Relaxed structures from a DFT study of an adlayer of MeCp on Hf/N-terminated HfN(100)

They can include metastable forms and reference structures, such as a clean host or a free molecule. Learned potentials proposed many of the starting structures, and made any amorphous part.

A slab (42 C, 49 H, 60 Hf and 60 N atoms), relaxed in rev-vdW-DF2 with the first 60 atoms held:
211
Lattice="13.205 0 0 -6.2141 11.6514 0 0 0 27.5" pbc="T T F"
N 0.01 0 6
Hf 8.166 0.388 6
N 3.117 0.777 6
Hf 11.273 1.165 6
N 6.224 1.554 6
Hf 1.175 1.942 6
N 9.331 2.33 6
Hf 4.282 2.719 6
N -0.767 3.107 6
Hf 7.389 3.495 6
N 2.34 3.884 6
Hf 10.496 4.272 6
N 5.447 4.661 6
Hf 0.398 5.049 6
N 8.554 5.437 6
Hf 3.505 5.826 6
N -1.544 6.214 6
Hf 6.613 6.603 6
N 1.563 6.991 6
Hf -3.485 7.379 6
N 4.671 7.768 6
Hf -0.378 8.156 6
N 7.778 8.544 6
Hf 2.729 8.933 6
N -2.32 9.321 6
Hf 5.836 9.71 6
N 0.787 10.098 6
Hf -4.262 10.486 6
N 3.894 10.875 6
Hf -1.155 11.263 6
Hf 0.01 0 8.265
N 8.166 0.388 8.265
Hf 3.117 0.777 8.265
N 11.273 1.165 8.265
Hf 6.224 1.554 8.265
N 1.175 1.942 8.265
Hf 9.331 2.33 8.265
N 4.282 2.719 8.265
Hf -0.767 3.107 8.265
N 7.389 3.495 8.265
Hf 2.34 3.884 8.265
N 10.496 4.272 8.265
Hf 5.447 4.661 8.265
N 0.398 5.049 8.265
Hf 8.554 5.437 8.265
N 3.505 5.826 8.265
Hf -1.544 6.214 8.265
N 6.613 6.603 8.265
Hf 1.563 6.991 8.265
N -3.485 7.379 8.265
Hf 4.671 7.768 8.265
N -0.378 8.156 8.265
Hf 7.778 8.544 8.265
N 2.729 8.933 8.265
Hf -2.32 9.321 8.265
N 5.836 9.71 8.265
Hf 0.787 10.098 8.265
N -4.262 10.486 8.265
Hf 3.894 10.875 8.265
N -1.155 11.263 8.265
Hf 8.148 0.37 10.513
Hf 11.295 1.174 10.496
Hf 1.167 1.948 10.501
Hf 4.282 2.704 10.508
Hf 7.389 3.503 10.507
Hf 10.502 4.3 10.501
Hf 0.399 5.048 10.516
Hf 3.522 5.856 10.516
Hf 6.611 6.62 10.525
Hf -3.477 7.37 10.539
Hf 2.744 8.921 10.531
Hf 5.828 9.682 10.534
Hf -4.265 10.498 10.524
Hf -1.168 11.247 10.522
N 0.003 -0.001 10.596
N 3.112 0.781 10.602
N 6.223 1.541 10.601
N 9.333 2.331 10.583
N -0.769 3.122 10.605
N 2.352 3.888 10.592
N 5.449 4.66 10.581
N 8.552 5.438 10.61
N -1.532 6.215 10.623
N 1.558 6.992 10.572
N 4.676 7.769 10.636
Hf -0.391 8.163 10.555
N 7.791 8.548 10.605
N -2.332 9.316 10.628
N 0.786 10.091 10.621
N 3.897 10.881 10.588
N 11.25 1.199 12.715
N 1.134 1.962 12.724
Hf 9.32 2.328 12.706
N 10.468 4.266 12.691
Hf 5.439 4.669 12.707
N 0.453 5.045 12.745
N 3.509 5.813 12.73
Hf 1.594 7.001 12.737
N -4.294 10.526 12.749
Hf 3.898 10.859 12.736
N -1.205 11.234 12.715
N 8.21 0.396 12.765
Hf 3.097 0.814 12.809
Hf 6.238 1.541 12.838
N 4.332 2.724 12.753
N 7.372 3.465 12.768
Hf 2.364 3.865 12.827
N 6.634 6.596 12.764
N -3.476 7.352 12.825
Hf 7.78 8.547 12.768
N 2.728 8.949 12.77
N 5.833 9.7 12.757
Hf -0.018 0.063 12.868
Hf -0.776 3.129 12.864
Hf 8.565 5.409 12.913
Hf -1.519 6.198 12.892
N -0.382 8.158 12.883
Hf -2.349 9.313 12.929
Hf 0.783 10.133 12.855
Hf 4.696 7.76 13.286
H 6.518 10.722 14.734
H 5.113 0.685 14.805
H 8.025 9.664 14.849
H -2.778 10.783 14.816
H 10.259 0.329 14.897
H 7.294 4.872 14.915
H 1.878 5.894 14.869
H 1.845 0.997 14.991
H 11.076 3.083 14.955
H 1.368 3.502 14.977
C 6.162 0.522 15.078
H -2.527 5.622 15.055
H 1.38 7.65 15.057
C 12.549 0.067 15.208
C 2.644 1.707 15.243
C 2.398 3.15 15.165
C -1.287 3.766 15.153
C 8.354 4.907 15.25
C -1.496 5.231 15.165
H -0.202 9.924 15.162
C 3.491 7.286 15.35
C -2.964 9.816 15.321
H 4.68 5.371 15.39
C 4.665 6.462 15.381
C 2.073 6.849 15.397
C 0.424 10.811 15.354
C 3.926 8.635 15.499
C -4.355 9.416 15.522
H 3.282 9.508 15.529
C 11.125 0.195 15.563
H 8.633 2.679 15.631
C 5.782 7.306 15.582
H 6.803 6.967 15.694
C 5.328 8.634 15.669
H 8.603 7.061 15.913
H 5.935 9.505 15.886
C 8.808 3.706 15.955
H -0.57 7.863 16.026
C 6.73 1.364 16.06
C 8.709 6.007 16.133
H 6.53 2.427 16.162
C -0.419 3.46 16.226
C 3.123 3.729 16.24
C 3.498 1.5 16.35
C -0.742 5.72 16.271
H 1.733 6.632 16.42
C 0.018 0.077 16.51
H -0.093 2.458 16.499
H 3.078 4.769 16.55
C 1.222 10.891 16.53
C -2.385 9.742 16.646
H 3.831 0.532 16.719
H -5.132 11.578 16.664
C -0.797 7.107 16.793
C -4.542 9.059 16.847
C 11.002 0.302 16.929
C 7.532 0.599 16.905
C 3.825 2.737 16.941
C -0.067 4.65 16.877
H -1.373 10.044 16.909
H 1.544 8.794 16.99
H -1.82 7.334 17.121
C 9.402 4.074 17.154
C 9.339 5.502 17.244
H 7.734 8.714 17.3
C 1.678 9.785 17.43
C 12.31 0.239 17.526
H 10.073 0.459 17.468
C -3.32 9.27 17.553
H 0.612 4.731 17.727
H -0.124 7.258 17.65
H 2.734 9.893 17.724
H 8.077 0.974 17.769
H 10.887 2.659 17.827
H 5.574 3.576 17.924
C 4.689 2.955 18.147
H 9.767 6.083 18.061
C 10.03 3.227 18.215
H 1.084 9.81 18.36
H 5.051 2 18.552
H 9.321 2.502 18.645
H 4.13 3.473 18.944
C 12.612 0.37 18.986
H 10.395 3.859 19.038
C -3.106 9.047 19.018
H 0.466 0.152 19.187
H -3.073 7.976 19.28
H 12.404 1.388 19.358
H -2.159 9.498 19.351
H -3.92 9.492 19.614
H 5.785 11.332 19.589

A slab (42 C, 49 H, 60 Hf and 60 N atoms), relaxed in rev-vdW-DF2 with the first 60 atoms held:
211
Lattice="13.205 0 0 -6.2141 11.6514 0 0 0 27.5" pbc="T T F"
N 0.01 0 6
Hf 8.166 0.388 6
N 3.117 0.777 6
Hf 11.273 1.165 6
N 6.224 1.554 6
Hf 1.175 1.942 6
N 9.331 2.33 6
Hf 4.282 2.719 6
N -0.767 3.107 6
Hf 7.389 3.495 6
N 2.34 3.884 6
Hf 10.496 4.272 6
N 5.447 4.661 6
Hf 0.398 5.049 6
N 8.554 5.437 6
Hf 3.505 5.826 6
N -1.544 6.214 6
Hf 6.613 6.603 6
N 1.563 6.991 6
Hf -3.485 7.379 6
N 4.671 7.768 6
Hf -0.378 8.156 6
N 7.778 8.544 6
Hf 2.729 8.933 6
N -2.32 9.321 6
Hf 5.836 9.71 6
N 0.787 10.098 6
Hf -4.262 10.486 6
N 3.894 10.875 6
Hf -1.155 11.263 6
Hf 0.01 0 8.265
N 8.166 0.388 8.265
Hf 3.117 0.777 8.265
N 11.273 1.165 8.265
Hf 6.224 1.554 8.265
N 1.175 1.942 8.265
Hf 9.331 2.33 8.265
N 4.282 2.719 8.265
Hf -0.767 3.107 8.265
N 7.389 3.495 8.265
Hf 2.34 3.884 8.265
N 10.496 4.272 8.265
Hf 5.447 4.661 8.265
N 0.398 5.049 8.265
Hf 8.554 5.437 8.265
N 3.505 5.826 8.265
Hf -1.544 6.214 8.265
N 6.613 6.603 8.265
Hf 1.563 6.991 8.265
N -3.485 7.379 8.265
Hf 4.671 7.768 8.265
N -0.378 8.156 8.265
Hf 7.778 8.544 8.265
N 2.729 8.933 8.265
Hf -2.32 9.321 8.265
N 5.836 9.71 8.265
Hf 0.787 10.098 8.265
N -4.262 10.486 8.265
Hf 3.894 10.875 8.265
N -1.155 11.263 8.265
Hf 8.155 0.391 10.525
Hf 11.276 1.168 10.508
Hf 1.174 1.941 10.499
Hf 4.292 2.724 10.535
Hf 7.367 3.483 10.526
Hf 10.489 4.262 10.499
Hf 0.405 5.057 10.464
Hf 3.542 5.852 10.54
Hf 6.575 6.585 10.538
Hf -3.477 7.376 10.522
Hf -0.387 8.178 10.533
Hf 2.746 8.927 10.533
Hf 5.826 9.699 10.515
Hf -4.255 10.483 10.514
Hf -1.167 11.241 10.536
N 0.015 0.002 10.582
N 3.118 0.781 10.595
N 6.215 1.537 10.618
N 9.325 2.33 10.586
N -0.766 3.118 10.57
N 2.352 3.896 10.637
N 5.441 4.651 10.641
N 8.545 5.428 10.618
N -1.544 6.213 10.599
N 1.567 6.997 10.627
N 7.774 8.532 10.579
N -2.325 9.31 10.609
N 0.792 10.1 10.63
N 3.891 10.883 10.564
N 4.676 7.774 10.651
N 0.398 5.066 12.581
N 1.177 1.971 12.711
N 7.355 3.464 12.74
N 10.506 4.266 12.704
Hf 7.768 8.53 12.702
N 5.867 9.749 12.724
N -4.273 10.472 12.733
Hf 3.901 10.877 12.729
Hf 0.02 0.045 12.844
N 8.194 0.397 12.762
Hf 3.081 0.773 12.764
N 11.288 1.184 12.808
N 4.259 2.704 12.8
Hf -0.751 3.131 12.768
Hf 2.296 3.898 12.827
Hf 8.573 5.396 12.794
N 3.511 5.838 12.783
Hf -1.517 6.188 12.799
N 6.623 6.577 12.795
Hf 1.565 6.976 12.783
N -3.497 7.339 12.794
N -0.383 8.161 12.822
N 2.712 8.945 12.76
N -1.199 11.224 12.774
Hf 6.22 1.512 12.856
Hf 9.358 2.329 12.851
Hf -2.339 9.273 12.939
Hf 0.776 10.121 12.867
Hf 5.407 4.656 12.954
Hf 4.717 7.842 13.262
H -3.737 9.719 14.85
H 5.116 0.765 14.924
H 5.961 3.229 14.923
H 7.768 4.524 14.907
H -5.64 10.724 14.889
H 4.698 11.327 14.925
H 8.252 1.967 14.956
H 2.94 10.762 14.964
C -0.583 3.922 15.097
H -3.255 11.635 15.099
C 0.684 0.144 15.156
C 9.051 2.699 15.175
C 0.832 3.91 15.161
C -1.012 5.286 15.179
H -0.233 10.016 15.164
C 6.145 0.595 15.283
H 1.413 3.001 15.327
H 3.351 3.021 15.293
H -1.235 3.06 15.294
C 8.706 4.111 15.296
C 1.28 5.259 15.271
C 0.134 6.101 15.333
H 9.219 7.115 15.342
C -2.938 9.127 15.335
C 4.426 9.214 15.344
C 5.373 4.01 15.431
H -2.029 5.607 15.419
H 2.534 8.021 15.398
C 3.615 8.041 15.407
H 0.782 8.187 15.412
C 3.963 10.626 15.38
C 0.424 10.855 15.442
C 2.071 0.46 15.535
H 2.293 5.546 15.538
C 4.459 6.916 15.522
C 5.778 8.778 15.458
H 4.134 5.888 15.576
H 6.682 6.766 15.639
C 5.794 7.379 15.556
H 6.648 9.421 15.552
H -0.927 7.916 15.735
C 4.006 3.697 15.842
C 0.07 7.487 15.869
C -3.432 7.866 15.903
C -0.102 0.573 16.296
C 9.906 2.418 16.287
H 12.028 0.486 16.393
C 6.583 1.312 16.429
C 9.359 4.609 16.424
H 3.847 10.998 16.411
C -2.32 9.804 16.472
H -1.877 10.793 16.454
H 10.29 1.437 16.55
C 5.971 4.616 16.606
H 6.379 2.35 16.666
H 7.007 4.898 16.733
C 1.113 10.819 16.699
C 2.091 0.993 16.823
H 9.266 5.615 16.813
H 0.285 7.462 16.948
C 10.119 3.577 17.032
H 2.253 8.956 17.042
C 3.773 4.215 17.118
C 7.334 0.468 17.234
H 4.202 1.317 17.245
C -3.069 7.799 17.231
C 0.729 1.116 17.251
H 1.731 3.622 17.615
C 5.009 4.762 17.579
C -2.366 9.001 17.589
C 1.639 9.703 17.552
C 3.251 1.131 17.753
H -1.23 4.198 17.942
C 2.523 4.305 17.942
H 2.101 5.327 17.912
H -3.247 6.98 17.928
H 0.805 9.165 18.028
H 7.828 0.755 18.164
H 0.416 1.538 18.208
C 11.013 3.732 18.221
H 3.35 0.186 18.314
H 2.247 10.125 18.366
H 3.095 1.926 18.492
H 5.152 5.243 18.548
H 11.24 2.758 18.679
C -1.805 9.292 18.946
H -1.22 10.223 18.948
H 2.751 4.096 19
H 10.553 4.371 18.99
H -1.152 8.478 19.303
H -2.608 9.397 19.696

A slab (60 Hf and 60 N atoms), relaxed in rev-vdW-DF2 with the first 60 atoms held:
120
Lattice="13.205 0 0 -6.2141 11.6514 0 0 0 27.5" pbc="T T F"
N 0.01 0 6
Hf 8.166 0.388 6
N 3.117 0.777 6
Hf 11.273 1.165 6
N 6.224 1.554 6
Hf 1.175 1.942 6
N 9.331 2.33 6
Hf 4.282 2.719 6
N -0.767 3.107 6
Hf 7.389 3.495 6
N 2.34 3.884 6
Hf 10.496 4.272 6
N 5.447 4.661 6
Hf 0.398 5.049 6
N 8.554 5.437 6
Hf 3.505 5.826 6
N -1.544 6.214 6
Hf 6.613 6.603 6
N 1.563 6.991 6
Hf -3.485 7.379 6
N 4.671 7.768 6
Hf -0.378 8.156 6
N 7.778 8.544 6
Hf 2.729 8.933 6
N -2.32 9.321 6
Hf 5.836 9.71 6
N 0.787 10.098 6
Hf -4.262 10.486 6
N 3.894 10.875 6
Hf -1.155 11.263 6
Hf 0.01 0 8.265
N 8.166 0.388 8.265
Hf 3.117 0.777 8.265
N 11.273 1.165 8.265
Hf 6.224 1.554 8.265
N 1.175 1.942 8.265
Hf 9.331 2.33 8.265
N 4.282 2.719 8.265
Hf -0.767 3.107 8.265
N 7.389 3.495 8.265
Hf 2.34 3.884 8.265
N 10.496 4.272 8.265
Hf 5.447 4.661 8.265
N 0.398 5.049 8.265
Hf 8.554 5.437 8.265
N 3.505 5.826 8.265
Hf -1.544 6.214 8.265
N 6.613 6.603 8.265
Hf 1.563 6.991 8.265
N -3.485 7.379 8.265
Hf 4.671 7.768 8.265
N -0.378 8.156 8.265
Hf 7.778 8.544 8.265
N 2.729 8.933 8.265
Hf -2.32 9.321 8.265
N 5.836 9.71 8.265
Hf 0.787 10.098 8.265
N -4.262 10.486 8.265
Hf 3.894 10.875 8.265
N -1.155 11.263 8.265
Hf 8.166 0.388 10.533
Hf 11.273 1.165 10.533
Hf 1.175 1.942 10.533
Hf 4.282 2.719 10.533
Hf 7.389 3.495 10.533
Hf 10.496 4.272 10.533
Hf 0.399 5.049 10.533
Hf 3.505 5.826 10.533
Hf 6.613 6.603 10.533
Hf -3.486 7.379 10.532
Hf -0.378 8.156 10.533
Hf 2.729 8.933 10.533
Hf 5.836 9.71 10.533
Hf -4.262 10.486 10.533
Hf -1.155 11.263 10.533
N 0.01 0 10.568
N 3.117 0.777 10.568
N 6.224 1.554 10.568
N 9.331 2.33 10.568
N -0.767 3.107 10.568
N 2.34 3.884 10.568
N 5.447 4.661 10.568
N 8.555 5.437 10.569
N -1.544 6.214 10.569
N 1.563 6.991 10.568
N 4.671 7.768 10.568
N 7.778 8.544 10.569
N -2.32 9.321 10.569
N 0.787 10.098 10.568
N 3.894 10.875 10.568
Hf 0.01 0 12.721
Hf 3.117 0.777 12.721
Hf 6.224 1.554 12.721
Hf 9.331 2.33 12.721
Hf -0.767 3.107 12.721
Hf 2.34 3.884 12.721
Hf 5.447 4.661 12.721
Hf 8.554 5.437 12.721
Hf -1.543 6.214 12.721
Hf 1.563 6.991 12.721
Hf 4.671 7.768 12.721
Hf 7.777 8.545 12.721
Hf -2.32 9.322 12.721
Hf 0.787 10.098 12.721
Hf 3.894 10.875 12.721
N 8.166 0.388 12.859
N 11.273 1.165 12.859
N 1.175 1.942 12.859
N 4.282 2.719 12.859
N 7.389 3.496 12.859
N 10.496 4.272 12.858
N 0.398 5.049 12.859
N 3.506 5.826 12.859
N 6.613 6.602 12.859
N -3.485 7.379 12.858
N -0.379 8.156 12.859
N 2.729 8.933 12.859
N 5.836 9.71 12.859
N -4.262 10.486 12.859
N -1.155 11.263 12.859
